Relaxed crystal structures

ZrPd2 (I4/mmm), relaxed in r2SCAN:
{"group": "I4/mmm", "cell": {"a": 3.443, "c": 8.688}, "sites": [["Zr", "2a", 0, 0, 0], ["Pd", "4e", 0, 0, 0.3376]]}

BaPdHg (P-6m2), relaxed in r2SCAN:
{"group": "P-6m2", "cell": {"a": 4.779, "c": 4.415}, "sites": [["Ba", "1a", 0, 0, 0], ["Pd", "1d", "1/3", "2/3", 0.5], ["Hg", "1f", "2/3", "1/3", 0.5]]}

PdTe (P63/mmc), relaxed in r2SCAN:
{"group": "P6_3/mmc", "cell": {"a": 4.183, "c": 5.739}, "sites": [["Pd", "2a", 0, 0, 0], ["Te", "2c", "1/3", "2/3", 0.25]]}

PdTe (P63/mmc), relaxed in PBE:
{"group": "P6_3/mmc", "cell": {"a": 4.215, "c": 5.737}, "sites": [["Pd", "2a", 0, 0, 0], ["Te", "2c", "1/3", "2/3", 0.25]]}

BaPdHg (P63/mmc), relaxed in r2SCAN:
{"group": "P6_3/mmc", "cell": {"a": 4.8, "c": 8.702}, "sites": [["Ba", "2a", 0, 0, 0], ["Pd", "2c", "1/3", "2/3", 0.25], ["Hg", "2d", "1/3", "2/3", 0.75]]}

BaPdCd (P63/mmc), relaxed in r2SCAN:
{"group": "P6_3/mmc", "cell": {"a": 4.764, "c": 8.955}, "sites": [["Ba", "2a", 0, 0, 0], ["Pd", "2c", "1/3", "2/3", 0.25], ["Cd", "2d", "1/3", "2/3", 0.75]]}

RaPdHg (P63/mmc), relaxed in r2SCAN:
{"group": "P6_3/mmc", "cell": {"a": 4.821, "c": 9.173}, "sites": [["Ra", "2a", 0, 0, 0], ["Pd", "2c", "1/3", "2/3", 0.25], ["Hg", "2d", "1/3", "2/3", 0.75]]}

RaPdHg (P63/mmc), relaxed in PBE:
{"group": "P6_3/mmc", "cell": {"a": 4.877, "c": 9.17}, "sites": [["Ra", "2a", 0, 0, 0], ["Pd", "2c", "1/3", "2/3", 0.25], ["Hg", "2d", "1/3", "2/3", 0.75]]}

TiPd2 (I4/mmm), relaxed in r2SCAN:
{"group": "I4/mmm", "cell": {"a": 3.244, "c": 8.682}, "sites": [["Ti", "2a", 0, 0, 0], ["Pd", "4e", 0, 0, 0.343]]}
